Relaxed structures from a DFT study of a Ga vacancy near the interface of pseudomorphic Al0.5Ga0.5N on GaN(0001)

They can include metastable forms and reference structures, such as a clean host or a free molecule. Learned potentials proposed many of the starting structures, and made any amorphous part.

A periodic cell (Al80Ga239N320, charge +4, net moment 1 μB), relaxed in HSE06:
639
Lattice="12.7344 11.0283 0 -12.7344 11.0283 0 0 0 25.6158" pbc="T T T"
N 0.005 1.837 0.727
N -4.775 4.589 0.681
N -1.586 4.594 0.726
N 1.593 4.592 0.687
N 4.781 4.596 0.721
N -6.366 7.347 0.68
N -3.177 7.349 0.725
N 0.003 7.345 0.684
N 3.188 7.346 0.69
N 6.366 7.344 0.675
N -11.137 10.107 0.726
N -7.957 10.105 0.681
N -4.768 10.106 0.725
N -1.586 10.102 0.682
N 1.607 10.096 0.704
N 4.769 10.095 0.66
N 7.964 10.106 0.731
N 11.144 10.105 0.683
N -9.549 12.863 0.686
N -6.361 12.864 0.73
N -3.179 12.859 0.682
N 0.01 12.857 0.724
N 3.186 12.857 0.68
N 6.371 12.859 0.729
N 9.551 12.861 0.682
N -4.771 15.617 0.687
N -1.583 15.618 0.727
N 1.595 15.615 0.68
N 4.78 15.618 0.725
N -3.176 18.377 0.733
N 0.003 18.375 0.682
N 3.189 18.377 0.724
Ga -3.189 3.669 1.344
Ga 3.186 3.666 1.349
Ga -4.781 6.426 1.342
Ga 1.592 6.426 1.348
Ga -6.37 9.183 1.341
Ga 0.001 9.187 1.346
Ga 6.365 9.182 1.341
Ga -7.959 11.937 1.345
Ga -1.593 11.941 1.346
Ga 4.773 11.936 1.341
Ga 11.14 11.939 1.345
Ga -3.18 14.695 1.346
Ga 3.182 14.698 1.343
Ga -4.773 17.453 1.346
Ga 1.592 17.454 1.34
Ga 0 20.21 1.343
Ga 0.003 3.672 1.363
Ga -1.589 6.43 1.363
Ga 4.785 6.431 1.357
Ga -9.542 9.188 1.354
Ga -3.177 9.19 1.358
Ga 3.194 9.183 1.356
Ga 9.563 9.189 1.362
Ga -11.134 11.944 1.359
Ga -4.765 11.945 1.357
Ga 1.603 11.942 1.354
Ga 7.969 11.947 1.362
Ga -6.355 14.702 1.359
Ga 0.012 14.702 1.356
Ga 6.374 14.704 1.357
Ga -1.578 17.458 1.358
Ga 4.783 17.461 1.353
N -3.183 3.673 3.297
N 0.004 3.677 3.308
N 3.184 3.675 3.299
N -4.775 6.429 3.296
N -1.586 6.433 3.308
N 1.595 6.432 3.296
N 4.775 6.434 3.302
N -9.547 9.189 3.304
N -6.367 9.187 3.296
N -3.178 9.189 3.306
N 0.004 9.187 3.296
N 3.187 9.184 3.3
N 6.364 9.186 3.294
N 9.553 9.189 3.309
N -11.139 11.947 3.306
N -7.959 11.945 3.298
N -4.772 11.947 3.306
N -1.591 11.943 3.299
N 1.597 11.939 3.302
N 4.774 11.937 3.294
N 7.961 11.945 3.308
N 11.142 11.944 3.298
N -6.366 14.705 3.306
N -3.184 14.7 3.299
N 0.004 14.699 3.305
N 3.184 14.696 3.297
N 6.37 14.7 3.305
N -4.778 17.459 3.299
N -1.588 17.459 3.307
N 1.592 17.456 3.295
N 4.779 17.459 3.303
N -0.001 20.215 3.297
Ga 0.001 1.834 3.938
Ga -4.774 4.593 3.939
Ga -1.593 4.592 3.939
Ga 1.595 4.593 3.943
Ga 4.777 4.593 3.941
Ga -3.185 7.35 3.937
Ga 3.185 7.349 3.946
Ga -6.366 7.351 3.937
Ga 0.003 7.351 3.944
Ga 6.369 7.351 3.944
Ga -11.142 10.105 3.936
Ga -7.957 10.107 3.939
Ga -4.776 10.107 3.936
Ga -1.589 10.107 3.941
Ga 1.595 10.105 3.942
Ga 4.778 10.105 3.944
Ga 7.959 10.105 3.939
Ga 11.146 10.107 3.941
Ga -9.548 12.863 3.941
Ga -6.367 12.863 3.937
Ga -3.182 12.865 3.941
Ga 0.002 12.862 3.937
Ga 3.186 12.862 3.941
Ga 6.366 12.862 3.938
Ga 9.553 12.864 3.941
Ga -4.773 15.621 3.941
Ga -1.59 15.619 3.937
Ga 1.595 15.621 3.938
Ga 4.775 15.621 3.935
Ga -3.182 18.377 3.938
Ga 0.003 18.378 3.939
Ga 3.184 18.378 3.934
N -0.001 1.838 5.894
N -4.776 4.594 5.893
N -1.593 4.594 5.894
N 1.592 4.598 5.898
N 4.774 4.598 5.897
N -6.368 7.352 5.892
N -3.185 7.351 5.892
N 0.002 7.353 5.9
N 3.183 7.353 5.902
N 6.364 7.352 5.901
N -11.144 10.109 5.891
N -7.96 10.11 5.893
N -4.777 10.11 5.892
N -1.59 10.108 5.897
N 1.594 10.106 5.9
N 4.773 10.106 5.901
N 7.954 10.106 5.896
N 11.141 10.109 5.895
N -9.551 12.868 5.895
N -6.369 12.867 5.893
N -3.184 12.866 5.895
N 0.001 12.863 5.895
N 3.183 12.862 5.898
N 6.363 12.863 5.895
N 9.55 12.865 5.895
N -4.777 15.624 5.896
N -1.593 15.622 5.894
N 1.591 15.622 5.893
N 4.774 15.622 5.891
N -3.186 18.379 5.894
N -0.001 18.38 5.894
N 3.182 18.38 5.89
Ga -3.186 3.675 6.525
Ga -0.002 3.675 6.526
Ga 3.184 3.675 6.528
Ga -4.778 6.433 6.523
Ga -1.595 6.432 6.525
Ga 1.592 6.433 6.535
Ga 4.774 6.433 6.536
Ga -9.552 9.19 6.524
Ga -6.369 9.19 6.524
Ga -3.187 9.19 6.524
Ga 0 9.191 6.532
Ga 3.183 9.189 6.538
Ga 6.365 9.19 6.534
Ga 9.55 9.188 6.526
Ga -11.143 11.946 6.526
Ga -7.959 11.947 6.527
Ga -4.778 11.947 6.526
Ga -1.594 11.948 6.525
Ga 1.59 11.945 6.531
Ga 4.775 11.945 6.532
Ga 7.958 11.946 6.525
Ga 11.142 11.946 6.526
Ga -6.368 14.704 6.528
Ga -3.185 14.705 6.527
Ga -0.001 14.705 6.524
Ga 3.183 14.705 6.523
Ga 6.365 14.704 6.523
Ga -4.775 17.46 6.528
Ga -1.592 17.461 6.526
Ga 1.592 17.462 6.524
Ga 4.773 17.462 6.523
Ga 0 20.218 6.525
N -3.187 3.677 8.482
N -0.003 3.677 8.487
N 3.182 3.677 8.487
N -4.78 6.435 8.481
N -1.597 6.434 8.485
N 1.592 6.436 8.5
N 4.768 6.437 8.503
N -9.554 9.192 8.484
N -6.371 9.193 8.481
N -3.189 9.192 8.484
N 0 9.194 8.497
N 3.18 9.191 8.509
N 6.36 9.193 8.499
N 9.547 9.19 8.488
N -11.144 11.949 8.486
N 1.588 11.944 8.498
N 4.773 11.943 8.497
N 7.956 11.948 8.487
N 11.14 11.948 8.483
N -7.962 11.95 8.485
N -4.781 11.951 8.487
N -1.597 11.951 8.483
N -6.371 14.707 8.49
N -3.189 14.708 8.486
N -0.004 14.707 8.485
N 3.18 14.706 8.482
N 6.363 14.705 8.484
N -4.779 17.463 8.488
N -1.596 17.463 8.486
N 1.589 17.463 8.481
N 4.771 17.463 8.483
N -0.002 20.22 8.482
Ga -0.003 1.836 9.113
Ga -4.778 4.598 9.108
Ga -1.598 4.594 9.111
Ga 1.59 4.59 9.113
Ga 4.771 4.591 9.117
Ga -6.371 7.356 9.108
Ga -3.192 7.354 9.11
Ga -0.008 7.352 9.109
Ga 3.179 7.354 9.132
Ga 6.369 7.352 9.116
Ga -11.146 10.11 9.113
Ga -7.962 10.112 9.111
Ga -4.784 10.112 9.112
Ga -1.602 10.115 9.107
Ga 1.588 10.11 9.128
Ga 4.772 10.11 9.13
Ga 7.959 10.111 9.115
Ga 11.143 10.111 9.11
Ga -9.553 12.866 9.115
Ga -6.373 12.868 9.118
Ga -3.19 12.871 9.112
Ga -0.01 12.871 9.111
Ga 3.182 12.873 9.109
Ga 6.367 12.87 9.112
Ga 9.551 12.868 9.11
Ga -4.779 15.625 9.117
Ga -1.598 15.626 9.114
Ga 1.589 15.628 9.109
Ga 4.771 15.627 9.111
Ga -3.187 18.38 9.116
Ga -0.001 18.383 9.11
Ga 3.179 18.383 9.112
N -0.006 1.837 11.077
N -4.777 4.601 11.069
N -1.6 4.594 11.075
N 1.59 4.593 11.077
N 4.767 4.595 11.085
N -6.372 7.359 11.069
N -3.196 7.356 11.074
N -0.011 7.354 11.074
N 3.175 7.361 11.127
N 6.367 7.354 11.082
N -11.149 10.112 11.076
N -7.963 10.117 11.071
N -4.788 10.115 11.076
N -1.603 10.118 11.07
N 1.589 10.108 11.121
N 4.766 10.108 11.122
N 7.955 10.111 11.082
N 11.142 10.112 11.071
N -9.553 12.873 11.078
N -6.377 12.872 11.084
N -3.191 12.874 11.074
N -0.014 12.872 11.076
N 3.182 12.876 11.073
N 6.364 12.87 11.077
N 9.55 12.87 11.071
N -4.783 15.629 11.083
N -1.603 15.627 11.078
N 1.588 15.629 11.071
N 4.769 15.627 11.075
N -3.193 18.381 11.083
N -0.003 18.385 11.071
N 3.176 18.384 11.075
Ga -3.193 3.677 11.704
Ga -0.009 3.672 11.693
Ga 3.179 3.674 11.715
Ga -4.789 6.437 11.703
Ga -1.61 6.432 11.69
Ga 1.566 6.421 11.694
Ga 4.787 6.426 11.694
Ga -9.554 9.195 11.696
Ga -6.379 9.193 11.706
Ga -3.199 9.196 11.691
Ga -0.031 9.188 11.688
Ga 3.179 9.196 11.725
Ga 6.379 9.184 11.707
Ga 9.556 9.194 11.695
Ga -11.144 11.949 11.698
Ga -7.967 11.948 11.712
Ga 11.137 11.946 11.705
Ga -4.783 11.954 11.699
Ga -1.607 11.955 11.704
Ga 1.584 11.975 11.682
Ga 4.772 11.969 11.699
Ga 7.961 11.954 11.694
Ga -6.372 14.707 11.709
Ga -3.192 14.708 11.71
Ga -0.006 14.717 11.693
Ga 3.176 14.718 11.704
Ga 6.365 14.715 11.692
Ga -4.778 17.461 11.718
Ga -1.592 17.468 11.696
Ga 1.585 17.467 11.705
Ga 4.771 17.47 11.693
Ga -0.003 20.22 11.706
N 1.608 11.998 13.649
N -3.222 3.662 13.678
N 0.016 3.689 13.655
N 3.155 3.669 13.698
N -4.818 6.422 13.676
N 1.53 6.402 13.677
N 4.814 6.445 13.665
N -1.582 6.451 13.651
N -9.525 9.214 13.655
N -6.409 9.179 13.678
N -3.175 9.214 13.653
N -0.069 9.175 13.669
N 6.355 9.17 13.69
N 9.586 9.21 13.657
N -7.995 11.938 13.687
N -1.633 11.94 13.681
N 11.108 11.931 13.679
N -11.114 11.971 13.659
N -4.756 11.975 13.661
N 4.748 11.955 13.677
N 7.988 11.97 13.658
N -6.349 14.732 13.678
N -3.223 14.696 13.685
N 0.022 14.737 13.655
N 3.148 14.696 13.679
N 6.393 14.734 13.653
N -4.815 17.451 13.7
N -1.566 17.487 13.657
N 1.557 17.451 13.678
N 4.798 17.486 13.653
N -0.03 20.206 13.678
N 3.202 9.212 13.856
Al -4.781 4.605 14.248
Al 1.571 4.571 14.25
Ga 3.169 7.251 14.206
Al -0.035 7.35 14.236
Al -1.634 10.122 14.245
Ga 1.485 10.172 14.197
Al 4.85 10.161 14.211
Al 3.179 12.888 14.247
Ga -0.004 1.834 14.265
Ga -1.602 4.595 14.261
Ga 4.776 4.596 14.298
Al -6.38 7.36 14.25
Ga -3.203 7.36 14.259
Al 6.365 7.351 14.275
Ga -11.141 10.114 14.266
Al -7.969 10.114 14.255
Ga -4.795 10.119 14.264
Ga 7.986 10.121 14.263
Al 11.148 10.112 14.251
Al -9.556 12.867 14.26
Ga -6.375 12.872 14.276
Al -3.2 12.877 14.254
Ga -0.024 12.897 14.261
Ga 6.382 12.893 14.261
Al 9.552 12.872 14.25
Al -4.782 15.627 14.264
Ga -1.599 15.637 14.265
Al 1.585 15.636 14.251
Ga 4.772 15.638 14.261
Ga -3.18 18.387 14.266
Al -0.002 18.387 14.252
Ga 3.18 18.39 14.264
N -0.059 7.345 16.14
Al 3.165 9.204 16.073
N 4.77 10.112 16.148
N 0.025 1.855 16.23
N -4.811 4.584 16.15
N -1.571 4.617 16.229
N 1.548 4.574 16.152
N -6.41 7.342 16.151
N 6.303 7.342 16.205
N -3.172 7.379 16.224
N 3.174 7.363 16.228
N -11.114 10.133 16.23
N -7.999 10.102 16.156
N -4.764 10.141 16.228
N -1.645 10.101 16.151
N 1.582 10.143 16.214
N 7.996 10.133 16.233
N 11.115 10.093 16.152
N 3.148 12.849 16.155
N -9.586 12.863 16.165
N -6.353 12.909 16.244
N -3.227 12.858 16.157
N 0.02 12.89 16.23
N 6.397 12.891 16.231
N 9.52 12.854 16.153
N -4.819 15.614 16.168
N -1.571 15.646 16.23
N 1.556 15.609 16.153
N 4.798 15.645 16.227
N -3.161 18.4 16.233
N -0.035 18.366 16.153
N 3.207 18.404 16.228
N 4.785 4.671 16.301
Ga 1.543 6.426 16.742
Ga -0.046 9.187 16.75
Ga -3.202 3.676 16.787
Al -0.013 3.671 16.781
Ga 3.162 3.675 16.798
Ga -4.803 6.436 16.785
Al -1.62 6.436 16.775
Al 4.729 6.497 16.829
Al -9.549 9.198 16.789
Ga -6.39 9.192 16.791
Al -3.209 9.2 16.777
Ga 6.384 9.199 16.775
Al 9.573 9.195 16.781
Ga -7.973 11.946 16.797
Ga 11.133 11.941 16.787
Al -11.141 11.951 16.789
Al -4.785 11.963 16.789
Ga -1.617 11.956 16.782
Al 1.589 11.969 16.76
Ga 4.769 11.97 16.766
Al 7.972 11.963 16.78
Al -6.373 14.728 16.806
Ga -3.196 14.707 16.794
Al 0 14.723 16.779
Ga 3.171 14.717 16.788
Al 6.369 14.725 16.778
Ga -4.777 17.456 16.79
Al -1.583 17.469 16.785
Ga 1.582 17.465 16.791
Al 4.772 17.474 16.786
Ga -0.002 20.216 16.791
N 0.009 3.674 18.686
N 1.298 6.273 18.674
N -4.826 6.42 18.749
N -1.603 6.454 18.68
N -9.516 9.212 18.687
N -3.183 9.213 18.678
N -0.08 9.171 18.735
N 9.617 9.202 18.681
N 4.756 11.943 18.74
N -11.108 11.968 18.689
N -4.75 11.981 18.688
N 1.631 11.969 18.671
N 8 11.977 18.685
N 0.035 14.737 18.68
N 6.4 14.745 18.678
N -6.354 14.763 18.708
N -1.548 17.48 18.684
N 4.802 17.483 18.684
N -3.224 3.662 18.754
N 3.149 3.665 18.774
N -6.41 9.176 18.755
N 6.402 9.184 18.753
N -7.991 11.936 18.762
N -1.628 11.934 18.754
N 11.107 11.921 18.753
N -3.218 14.692 18.759
N 3.152 14.678 18.753
N -4.799 17.443 18.757
N 1.565 17.441 18.753
N -0.019 20.197 18.754
N 4.703 6.595 18.885
Ga 0.001 1.812 19.322
Al 1.561 4.508 19.33
Al -4.781 4.608 19.323
Ga -1.602 4.594 19.32
Al -6.389 7.355 19.323
Ga -3.224 7.364 19.319
Al -0.101 7.362 19.325
Ga -11.127 10.108 19.328
Al -7.97 10.106 19.328
Ga -4.799 10.124 19.326
Al -1.682 10.122 19.32
Ga 8.076 10.144 19.332
Al 11.167 10.102 19.326
Al -9.557 12.843 19.333
Ga -6.365 12.871 19.332
Al -3.203 12.873 19.327
Ga -0.036 12.928 19.325
Al 3.188 12.879 19.332
Ga 6.425 12.938 19.326
Al 9.562 12.874 19.325
Al -4.773 15.62 19.34
Ga -1.587 15.639 19.329
Al 1.592 15.629 19.325
Ga 4.778 15.643 19.326
Ga -3.138 18.384 19.33
Al 0.008 18.377 19.325
Ga 3.19 18.39 19.326
Ga 4.763 4.546 19.393
Al 6.488 7.401 19.378
Ga 1.253 10.297 19.41
Al 5.146 10.307 19.436
N 3.856 7.503 19.531
N 3.705 7.449 20.785
N 1.554 4.533 21.217
N -4.807 4.578 21.215
N -6.408 7.333 21.216
N -0.067 7.336 21.209
N 6.437 7.338 21.238
N -7.992 10.088 21.22
N -1.62 10.081 21.209
N 1.634 10.103 21.243
N 4.798 10.121 21.208
N 11.121 10.083 21.217
N -9.584 12.842 21.224
N -3.21 12.838 21.218
N 3.16 12.84 21.215
N 9.525 12.847 21.216
N -4.795 15.595 21.229
N 1.563 15.597 21.215
N -0.02 18.356 21.217
N 0.03 1.83 21.284
N -1.557 4.612 21.287
N 4.829 4.561 21.317
N -3.175 7.376 21.28
N -11.105 10.121 21.288
N -4.744 10.125 21.285
N 8.017 10.134 21.286
N -6.327 12.869 21.29
N 0.042 12.871 21.278
N 6.412 12.891 21.281
N -1.55 15.634 21.288
N 4.809 15.639 21.285
N -3.116 18.397 21.287
N 3.217 18.395 21.287
Al 3.241 9.267 21.777
Al -0.035 3.613 21.871
Ga 3.186 3.631 21.9
Ga -3.204 3.665 21.867
Al 4.974 6.34 21.854
Ga -4.808 6.429 21.866
Al -1.666 6.422 21.869
Al -9.541 9.187 21.866
Ga -6.381 9.182 21.865
Al -3.194 9.193 21.868
Ga -0.044 9.174 21.898
Ga 6.435 9.178 21.908
Al 9.59 9.187 21.875
Al -11.132 11.932 21.869
Ga -7.962 11.927 21.869
Al -4.763 11.939 21.868
Ga -1.604 11.942 21.869
Ga 11.132 11.923 21.868
Al 1.612 11.985 21.88
Ga 4.784 12.003 21.894
Al 7.984 11.96 21.873
Al -6.32 14.665 21.885
Ga -3.172 14.687 21.871
Al 0.016 14.71 21.868
Ga 3.178 14.715 21.866
Al 6.378 14.723 21.869
Ga -4.696 17.431 21.891
Al -1.555 17.458 21.869
Ga 1.592 17.455 21.865
Al 4.779 17.467 21.865
Ga 0.005 20.205 21.866
Ga 1.245 6.22 21.96
N -1.552 6.451 23.75
N 4.819 6.452 23.708
N 3.233 9.173 23.65
N 1.64 11.948 23.749
N -3.214 3.654 23.817
N 0.039 3.693 23.752
N 3.155 3.65 23.832
N -4.807 6.41 23.817
N 1.557 6.404 23.8
N -9.51 9.206 23.757
N -6.396 9.167 23.818
N -3.141 9.207 23.754
N -0.025 9.165 23.818
N 6.349 9.166 23.825
N 9.594 9.204 23.761
N -7.986 11.924 23.821
N -1.616 11.92 23.815
N 4.747 11.919 23.82
N 11.112 11.923 23.82
N -11.103 11.964 23.759
N -4.732 11.963 23.758
N 7.999 11.964 23.758
N -6.319 14.719 23.767
N -3.206 14.677 23.821
N 0.045 14.711 23.755
N 3.155 14.674 23.815
N 6.406 14.718 23.756
N -4.792 17.433 23.829
N 1.565 17.433 23.818
N -1.546 17.474 23.759
N 4.815 17.475 23.755
N -0.027 20.193 23.819
Ga 0.01 1.824 24.403
Al -4.778 4.591 24.406
Ga -1.589 4.59 24.402
Al 1.593 4.552 24.431
Ga 4.794 4.58 24.401
Al -6.372 7.347 24.404
Ga 3.211 7.345 24.373
Al 6.386 7.343 24.408
Ga -3.187 7.356 24.401
Al -0.026 7.357 24.43
Ga -11.13 10.103 24.397
Al -7.959 10.099 24.404
Ga -4.77 10.108 24.398
Al -1.602 10.11 24.412
Ga 1.611 10.1 24.384
Al 4.784 10.098 24.389
Ga 7.989 10.117 24.412
Al 11.15 10.101 24.408
Al -9.548 12.844 24.414
Ga -6.354 12.856 24.404
Al -3.183 12.859 24.407
Ga 0.009 12.865 24.401
Al 3.186 12.864 24.411
Ga 6.387 12.871 24.407
Al 9.555 12.861 24.408
Al -4.763 15.61 24.416
Ga -1.575 15.62 24.399
Al 1.595 15.617 24.404
Ga 4.785 15.626 24.397
Ga -3.156 18.379 24.41
Al 0.007 18.373 24.405
Ga 3.194 18.379 24.395
